Relaxed structures from a DFT study of these cases:
- pentakis(dimethylamido)tantalum adsorbed on a full inhibitor layer of bis(dimethylamino)dimethylsilane (bound by SiMe2(NMe2)2 → SiC6H17N2* + ½ H2; 1.9 per nm²) on bare Ru(0001)
- the reaction Ta(NMe2)5 → C10H29N5Ta* + H* (by C-H scission; Ta(NMe2)5 = pentakis(dimethylamido)tantalum) at a full inhibitor layer of bis(dimethylamino)dimethylsilane (bound by SiMe2(NMe2)2 → SiC6H17N2* + ½ H2; 1.9 per nm²) on bare Ru(0001)
- the reaction Ta(NMe2)5 → Ta(NMe2)4* + NMe2* (Ta(NMe2)5 = pentakis(dimethylamido)tantalum) at a full inhibitor layer of bis(dimethylamino)dimethylsilane (bound by SiMe2(NMe2)2 → SiC6H17N2* + ½ H2; 1.9 per nm²) on bare Ru(0001)
- the reaction [C6H17N2Si]* + Ta(NMe2)5 → NMe2* + [C6H17N2Si]Ta(NMe2)4* (Ta(NMe2)5 = pentakis(dimethylamido)tantalum) at a full inhibitor layer of bis(dimethylamino)dimethylsilane (bound by SiMe2(NMe2)2 → SiC6H17N2* + ½ H2; 1.9 per nm²) on bare Ru(0001)
- pentakis(dimethylamido)tantalum adsorbed on a full inhibitor layer of bis(dimethylamino)dimethylsilane (bound by SiMe2(NMe2)2 → SiC6H17N2* + ½ H2; 1.9 per nm²), less one molecule per cell, on bare Ru(0001)
- the reaction Ta(NMe2)5 → C10H29N5Ta* + H* (by C-H scission; Ta(NMe2)5 = pentakis(dimethylamido)tantalum) at a full inhibitor layer of bis(dimethylamino)dimethylsilane (bound by SiMe2(NMe2)2 → SiC6H17N2* + ½ H2; 1.9 per nm²), less one molecule per cell, on bare Ru(0001)
- the reaction Ta(NMe2)5 → Ta(NMe2)4* + NMe2* (Ta(NMe2)5 = pentakis(dimethylamido)tantalum) at a full inhibitor layer of bis(dimethylamino)dimethylsilane (bound by SiMe2(NMe2)2 → SiC6H17N2* + ½ H2; 1.9 per nm²), less one molecule per cell, on bare Ru(0001)
- the reaction [C6H17N2Si]* + Ta(NMe2)5 → NMe2* + [C6H17N2Si]Ta(NMe2)4* (Ta(NMe2)5 = pentakis(dimethylamido)tantalum) at a full inhibitor layer of bis(dimethylamino)dimethylsilane (bound by SiMe2(NMe2)2 → SiC6H17N2* + ½ H2; 1.9 per nm²), less one molecule per cell, on bare Ru(0001)

They can include metastable forms and reference structures, such as a clean host or a free molecule. Learned potentials proposed many of the starting structures, and made any amorphous part.

A slab (C22H64N9Ru100Si2Ta), relaxed in r2SCAN+rVV10 with the first 50 atoms held:
198
Lattice="13.485 0 0 -6.7425 11.6784 0 0 0 30" pbc="T T F"
Ru 0 1.557 6
Ru 2.697 1.557 6
Ru 5.394 1.557 6
Ru 8.091 1.557 6
Ru 10.788 1.557 6
Ru -1.349 3.893 6
Ru 1.348 3.893 6
Ru 4.045 3.893 6
Ru 6.742 3.893 6
Ru 9.439 3.893 6
Ru -2.697 6.229 6
Ru 0 6.229 6
Ru 2.697 6.229 6
Ru 5.394 6.229 6
Ru 8.091 6.229 6
Ru -4.046 8.564 6
Ru -1.349 8.564 6
Ru 1.348 8.564 6
Ru 4.045 8.564 6
Ru 6.742 8.564 6
Ru -5.394 10.9 6
Ru -2.697 10.9 6
Ru 0 10.9 6
Ru 2.697 10.9 6
Ru 5.394 10.9 6
Ru 1.348 0.779 8.126
Ru 4.045 0.779 8.126
Ru 6.742 0.779 8.126
Ru 9.439 0.779 8.126
Ru 12.136 0.779 8.126
Ru 0 3.114 8.126
Ru 2.697 3.114 8.126
Ru 5.394 3.114 8.126
Ru 8.091 3.114 8.126
Ru 10.788 3.114 8.126
Ru -1.349 5.45 8.126
Ru 1.348 5.45 8.126
Ru 4.045 5.45 8.126
Ru 6.742 5.45 8.126
Ru 9.439 5.45 8.126
Ru -2.697 7.786 8.126
Ru 0 7.786 8.126
Ru 2.697 7.786 8.126
Ru 5.394 7.786 8.126
Ru 8.091 7.786 8.126
Ru -4.046 10.121 8.126
Ru -1.349 10.121 8.126
Ru 1.348 10.121 8.126
Ru 4.045 10.121 8.126
Ru 6.742 10.121 8.126
Ru 2.692 1.558 10.243
Ru 5.396 1.563 10.245
Ru 8.091 1.558 10.229
Ru 9.446 3.89 10.245
Ru -4.045 8.564 10.247
Ru -1.349 8.566 10.232
Ru 6.745 8.565 10.245
Ru -5.394 10.904 10.24
Ru -0.003 10.899 10.246
Ru 2.702 10.904 10.243
Ru 5.394 10.898 10.245
Ru -0.007 1.557 10.267
Ru 10.801 1.56 10.254
Ru -1.34 3.883 10.259
Ru 1.347 3.886 10.262
Ru 4.06 3.889 10.257
Ru 6.733 3.902 10.273
Ru -2.691 6.225 10.252
Ru -0.007 6.241 10.251
Ru 2.699 6.225 10.251
Ru 5.402 6.219 10.25
Ru 8.087 6.226 10.253
Ru 1.326 8.557 10.267
Ru 4.04 8.561 10.264
Ru -2.695 10.904 10.251
Ru 4.039 0.749 12.284
Ru 1.393 0.764 12.282
Ru 6.751 0.753 12.272
Ru 9.407 0.777 12.262
Ru 2.686 3.095 12.276
Ru 8.107 3.108 12.266
Ru 10.747 3.117 12.348
Ru -1.369 5.465 12.291
Ru 1.347 5.451 12.265
Ru 4.017 5.456 12.342
Ru 9.457 5.473 12.284
Ru -2.736 7.763 12.317
Ru 2.697 7.799 12.291
Ru 5.388 7.819 12.281
Ru 8.143 7.819 12.28
Ru -4.063 10.134 12.298
Ru 4.048 10.087 12.274
Ru 6.76 10.091 12.28
Ru -1.365 10.175 12.309
Ru 1.362 10.15 12.309
Ru 12.134 0.721 12.371
Ru 0.026 3.098 12.392
Ru 5.414 3.084 12.374
Ru 6.771 5.488 12.381
Ru 0.039 7.786 12.462
H -1.41 8.576 13.301
H 1.009 10.467 14.31
C 10.472 3.02 14.483
C 3.828 5.484 14.487
N 12.083 0.522 14.64
N 5.515 3.018 14.645
H -1.19 4.98 14.567
H 5.566 7.526 14.558
C 0.504 7.676 14.597
H 4.391 1.244 14.744
H 7.607 2.685 14.71
N -0.097 3.154 14.7
N 6.74 5.733 14.66
H 1.498 7.199 14.721
H 7.323 7.762 14.729
H 4.153 10.464 14.67
H 0.688 0.124 14.794
H 9.962 0.293 14.752
H 9.58 2.464 14.789
H 3.441 2.726 14.758
H 2.93 4.96 14.826
H 0.576 5.132 14.775
H 3.724 6.513 14.85
H 6.39 10.388 14.803
H 6.614 1.241 14.858
H 10.376 4.03 14.891
H 8.807 6.033 14.884
H -0.255 6.952 14.919
H 1.523 1.816 14.992
C 6.476 7.139 15.041
C 4.347 2.268 15.136
H 8.296 4.36 15.104
C -0.308 4.564 15.077
H 2.338 9.518 15.075
H -1.526 10.328 15.058
C 4.134 11.479 15.097
Si 11.942 2.224 15.182
C 6.693 2.296 15.154
Si 5.337 4.735 15.174
H -3.239 9.917 15.2
C 1.312 9.875 15.232
C 6.481 11.422 15.166
H 1.861 3.518 15.305
C 8.023 5.389 15.303
C 1.118 2.731 15.418
N 0.409 8.81 15.474
C -2.352 10.249 15.769
H -2.552 6.682 15.936
H 1.3 10.613 16.043
H 6.354 7.241 16.131
H 4.322 2.22 16.236
H -0.439 4.695 16.159
H -2.585 11.258 16.15
H 4.116 11.389 16.193
H 6.757 2.35 16.251
H 6.482 11.405 16.265
H 7.974 5.552 16.387
H 0.935 2.604 16.493
H 3.274 7.387 16.845
N -2.031 9.351 16.849
H -2.649 5.183 16.882
C -2.598 6.281 16.952
C 11.913 2.173 17.07
C 5.371 4.699 17.058
H 2.174 5.266 17.197
Ta -0.317 8.296 17.261
H -4.076 9.115 17.341
H 10.912 1.89 17.408
H 4.491 4.172 17.436
H -3.545 6.618 17.402
H 12.624 1.482 17.529
H -1.373 3.165 17.484
H 6.255 4.228 17.494
H 5.309 5.715 17.455
H 2.56 8.864 17.519
N -1.465 6.711 17.739
N 1.353 7.142 17.703
C 2.654 7.785 17.663
C -3.115 9.375 17.813
H -0.782 11.225 17.857
H 0.583 5.214 17.978
C 1.538 5.736 17.965
H -3.238 10.38 18.247
H 3.218 7.623 18.597
H -2.933 8.676 18.632
N 0.168 9.559 18.729
C -0.217 10.962 18.749
H 0.676 11.602 18.8
H 2.04 5.562 18.933
H -1.47 5.073 19.086
C -1.504 6.174 19.082
H -2.429 6.465 19.604
H -0.83 11.194 19.632
H -0.656 6.533 19.668
H 1.222 8.199 19.935
C 0.924 9.245 19.93
H 1.828 9.865 20.002
H 0.322 9.446 20.827

A slab (C22H64N9Ru100Si2Ta), relaxed in r2SCAN+rVV10 with the first 50 atoms held:
198
Lattice="13.485 0 0 -6.7425 11.6784 0 0 0 30" pbc="T T F"
Ru 0 1.557 6
Ru 2.697 1.557 6
Ru 5.394 1.557 6
Ru 8.091 1.557 6
Ru 10.788 1.557 6
Ru -1.349 3.893 6
Ru 1.348 3.893 6
Ru 4.045 3.893 6
Ru 6.742 3.893 6
Ru 9.439 3.893 6
Ru -2.697 6.229 6
Ru 0 6.229 6
Ru 2.697 6.229 6
Ru 5.394 6.229 6
Ru 8.091 6.229 6
Ru -4.046 8.564 6
Ru -1.349 8.564 6
Ru 1.348 8.564 6
Ru 4.045 8.564 6
Ru 6.742 8.564 6
Ru -5.394 10.9 6
Ru -2.697 10.9 6
Ru 0 10.9 6
Ru 2.697 10.9 6
Ru 5.394 10.9 6
Ru 1.348 0.779 8.126
Ru 4.045 0.779 8.126
Ru 6.742 0.779 8.126
Ru 9.439 0.779 8.126
Ru 12.136 0.779 8.126
Ru 0 3.114 8.126
Ru 2.697 3.114 8.126
Ru 5.394 3.114 8.126
Ru 8.091 3.114 8.126
Ru 10.788 3.114 8.126
Ru -1.349 5.45 8.126
Ru 1.348 5.45 8.126
Ru 4.045 5.45 8.126
Ru 6.742 5.45 8.126
Ru 9.439 5.45 8.126
Ru -2.697 7.786 8.126
Ru 0 7.786 8.126
Ru 2.697 7.786 8.126
Ru 5.394 7.786 8.126
Ru 8.091 7.786 8.126
Ru -4.046 10.121 8.126
Ru -1.349 10.121 8.126
Ru 1.348 10.121 8.126
Ru 4.045 10.121 8.126
Ru 6.742 10.121 8.126
Ru 5.396 1.559 10.248
Ru 8.089 1.554 10.237
Ru 9.444 3.891 10.245
Ru -0.008 6.23 10.238
Ru 2.697 6.222 10.249
Ru 5.403 6.219 10.246
Ru -4.049 8.571 10.24
Ru 1.336 8.554 10.239
Ru 6.747 8.568 10.246
Ru -5.396 10.905 10.244
Ru -2.707 10.912 10.249
Ru -0.009 1.563 10.271
Ru 2.692 1.561 10.251
Ru 10.8 1.56 10.256
Ru -1.343 3.88 10.254
Ru 1.347 3.888 10.254
Ru 4.06 3.887 10.257
Ru 6.731 3.903 10.273
Ru -2.693 6.23 10.255
Ru 8.084 6.229 10.255
Ru -1.343 8.564 10.253
Ru 4.042 8.571 10.253
Ru -0.001 10.901 10.255
Ru 2.691 10.901 10.255
Ru 5.393 10.906 10.252
Ru 1.385 0.767 12.288
Ru 4.018 0.774 12.287
Ru 6.766 0.772 12.276
Ru 9.402 0.779 12.272
Ru 2.686 3.101 12.275
Ru 8.104 3.111 12.265
Ru 10.745 3.133 12.344
Ru 4.021 5.449 12.335
Ru -1.362 5.471 12.292
Ru 1.357 5.464 12.267
Ru 9.437 5.466 12.283
Ru -2.736 7.775 12.306
Ru 2.725 7.774 12.269
Ru 5.383 7.823 12.274
Ru 8.137 7.827 12.28
Ru -4.076 10.142 12.298
Ru -1.384 10.149 12.301
Ru 1.36 10.099 12.349
Ru 4.056 10.092 12.28
Ru 6.753 10.1 12.286
Ru 12.131 0.747 12.378
Ru 0.026 3.138 12.402
Ru 5.41 3.075 12.384
Ru 6.766 5.492 12.382
Ru 0.029 7.825 12.432
H -1.338 7.041 13.353
H 1.397 9.647 14.141
H -1.837 9.629 14.207
C 0.717 8.674 14.306
C 10.497 3.183 14.484
C 3.828 5.477 14.475
H 5.514 7.538 14.527
N 12.039 0.649 14.649
H 7.651 2.803 14.638
H -0.59 10.921 14.561
H 9.903 0.522 14.712
N 5.548 3.025 14.671
N -0.067 3.284 14.728
H -1.153 5.124 14.734
N 6.719 5.765 14.671
H 7.265 7.805 14.7
H 1.46 7.967 14.692
H 4.018 10.652 14.706
H 9.596 2.665 14.822
H 2.924 4.969 14.818
H 0.605 5.288 14.783
H 8.786 6.067 14.819
H 3.729 6.517 14.801
H 0.618 0.159 14.861
H 4.513 1.2 14.852
H 6.753 1.315 14.864
H 3.493 2.628 14.877
H 10.434 4.212 14.852
H 6.257 10.474 14.868
H 1.483 1.863 14.985
C 6.427 7.174 15.02
C -1.104 10.039 14.979
C 10.788 0 15.096
C 6.781 2.376 15.138
C 4.437 2.229 15.227
Si 11.953 2.364 15.184
H 8.28 4.429 15.227
C -0.239 4.693 15.153
Si 5.336 4.744 15.177
H -2.145 7.53 15.18
C 6.387 11.507 15.217
H 1.927 3.544 15.251
C 8.011 5.472 15.318
C 1.145 2.806 15.409
N -0.159 9.036 15.376
H -3.715 8.094 15.776
H 3.217 8.743 15.76
H -1.755 10.365 15.791
H 6.298 7.298 16.108
C -2.794 7.557 16.054
H 6.9 2.457 16.229
H -0.268 4.777 16.25
H 3.997 11.636 16.194
H 4.462 2.212 16.327
H -3.083 6.521 16.295
H 6.36 11.512 16.316
H 7.99 5.752 16.381
H 2.184 10.053 16.35
H 0.992 2.708 16.494
H 3.042 6.571 16.711
C 2.72 9.151 16.654
C 11.906 2.316 17.074
C 5.369 4.72 17.066
N -2.127 8.178 17.174
N 1.819 8.195 17.273
H 10.919 1.978 17.4
Ta -0.16 8.61 17.412
H 3.514 9.444 17.359
H -1.447 3.323 17.478
H 6.205 4.168 17.502
H 4.444 4.286 17.454
H 5.417 5.741 17.454
H -0.836 1.673 17.551
C 2.542 6.982 17.596
H 5.681 0.513 17.73
H -2.176 10.827 17.935
H -1.528 5.839 18.05
H 1.867 6.223 17.988
H -3.909 8.802 18.098
H 3.324 7.177 18.345
C -3.012 8.207 18.325
N -0.154 10.376 18.315
C -1.277 11.297 18.332
H 8.077 0.199 18.36
H -3.358 7.2 18.603
H -0.125 5.095 18.842
C -0.847 5.928 18.899
N -0.184 7.209 18.892
H 1.854 10.286 18.938
C 1.019 10.984 18.918
H -2.518 8.645 19.194
H -1.488 11.634 19.357
H -1.424 5.777 19.824
H 0.806 11.297 19.949
C 0.642 7.355 20.073
H 1.192 8.297 20.054
H 1.376 6.542 20.177
H 0.02 7.345 20.981

A slab (C12H34N4Ru100Si2), relaxed in r2SCAN+rVV10 with the first 50 atoms held:
152
Lattice="13.485 0 0 -6.7425 11.6784 0 0 0 25" pbc="T T F"
Ru 0 1.557 6
Ru 2.697 1.557 6
Ru 5.394 1.557 6
Ru 8.091 1.557 6
Ru 10.788 1.557 6
Ru -1.349 3.893 6
Ru 1.348 3.893 6
Ru 4.045 3.893 6
Ru 6.742 3.893 6
Ru 9.439 3.893 6
Ru -2.697 6.229 6
Ru 0 6.229 6
Ru 2.697 6.229 6
Ru 5.394 6.229 6
Ru 8.091 6.229 6
Ru -4.046 8.564 6
Ru -1.349 8.564 6
Ru 1.348 8.564 6
Ru 4.045 8.564 6
Ru 6.742 8.564 6
Ru -5.394 10.9 6
Ru -2.697 10.9 6
Ru 0 10.9 6
Ru 2.697 10.9 6
Ru 5.394 10.9 6
Ru 1.348 0.779 8.126
Ru 4.045 0.779 8.126
Ru 6.742 0.779 8.126
Ru 9.439 0.779 8.126
Ru 12.136 0.779 8.126
Ru 0 3.114 8.126
Ru 2.697 3.114 8.126
Ru 5.394 3.114 8.126
Ru 8.091 3.114 8.126
Ru 10.788 3.114 8.126
Ru -1.349 5.45 8.126
Ru 1.348 5.45 8.126
Ru 4.045 5.45 8.126
Ru 6.742 5.45 8.126
Ru 9.439 5.45 8.126
Ru -2.697 7.786 8.126
Ru 0 7.786 8.126
Ru 2.697 7.786 8.126
Ru 5.394 7.786 8.126
Ru 8.091 7.786 8.126
Ru -4.046 10.121 8.126
Ru -1.349 10.121 8.126
Ru 1.348 10.121 8.126
Ru 4.045 10.121 8.126
Ru 6.742 10.121 8.126
Ru 2.691 1.556 10.25
Ru 8.087 1.556 10.238
Ru -4.044 8.566 10.25
Ru -1.348 8.569 10.24
Ru 1.346 8.564 10.249
Ru 6.746 8.568 10.247
Ru -5.395 10.904 10.241
Ru 2.695 10.899 10.244
Ru 5.394 10.904 10.247
Ru -0.009 1.562 10.273
Ru 5.394 1.56 10.251
Ru 10.801 1.559 10.252
Ru -1.342 3.884 10.255
Ru 1.343 3.887 10.257
Ru 4.056 3.891 10.259
Ru 6.731 3.901 10.275
Ru 9.445 3.892 10.251
Ru -2.696 6.229 10.256
Ru -0.004 6.231 10.254
Ru 2.701 6.224 10.255
Ru 5.399 6.22 10.251
Ru 8.088 6.228 10.258
Ru 4.042 8.567 10.255
Ru -2.695 10.902 10.253
Ru -0.004 10.897 10.251
Ru 6.756 0.736 12.286
Ru 1.388 0.765 12.288
Ru 4.032 0.751 12.294
Ru 9.401 0.756 12.267
Ru 2.685 3.089 12.276
Ru 8.102 3.114 12.269
Ru 10.743 3.117 12.345
Ru -1.362 5.488 12.29
Ru 1.34 5.484 12.277
Ru 4.013 5.459 12.34
Ru 9.449 5.477 12.288
Ru -2.691 7.793 12.304
Ru -0.002 7.793 12.301
Ru 2.662 7.804 12.295
Ru 5.384 7.821 12.277
Ru 8.135 7.822 12.283
Ru -4.048 10.129 12.303
Ru -1.349 10.116 12.304
Ru 1.343 10.119 12.305
Ru 4.027 10.088 12.284
Ru 6.759 10.101 12.283
Ru 12.128 0.733 12.379
Ru 0.015 3.129 12.406
Ru 5.399 3.082 12.381
Ru 6.768 5.49 12.386
C 10.441 3.059 14.477
C 3.804 5.485 14.483
H 5.492 7.521 14.507
N 12.06 0.575 14.642
H 7.623 2.811 14.607
N 5.519 3.026 14.648
H -1.283 5.071 14.623
N -0.136 3.267 14.716
N 6.712 5.76 14.666
H 7.243 7.805 14.703
H 4.105 10.518 14.692
H 0.664 0.188 14.808
H 9.933 0.351 14.763
H 4.49 1.195 14.824
H 6.725 1.312 14.833
H 9.56 2.489 14.785
H 2.918 4.934 14.803
H 0.464 5.292 14.815
H 6.376 10.446 14.808
H 3.463 2.626 14.881
H 10.33 4.07 14.879
H 8.767 6.122 14.922
H 3.664 6.507 14.855
C 6.406 7.167 15.01
H 1.443 1.898 15.065
C 6.757 2.375 15.105
C -0.387 4.673 15.115
C 4.104 11.537 15.106
C 4.413 2.221 15.208
Si 11.922 2.286 15.18
H 1.855 3.601 15.219
H 8.297 4.444 15.191
Si 5.316 4.744 15.17
C 6.457 11.48 15.174
C 7.993 5.471 15.345
C 1.087 2.859 15.425
H 6.259 7.289 16.093
H 6.883 2.456 16.195
H -0.516 4.764 16.203
H 4.09 11.461 16.202
H 4.457 2.188 16.306
H 6.452 11.462 16.273
H 7.916 5.669 16.422
H 0.934 2.826 16.512
C 11.886 2.226 17.066
C 5.341 4.708 17.056
H 10.921 1.829 17.392
H 4.425 4.244 17.428
H 5.353 5.727 17.45
H -0.82 1.618 17.531
H -1.523 3.232 17.484
H 6.187 4.176 17.498
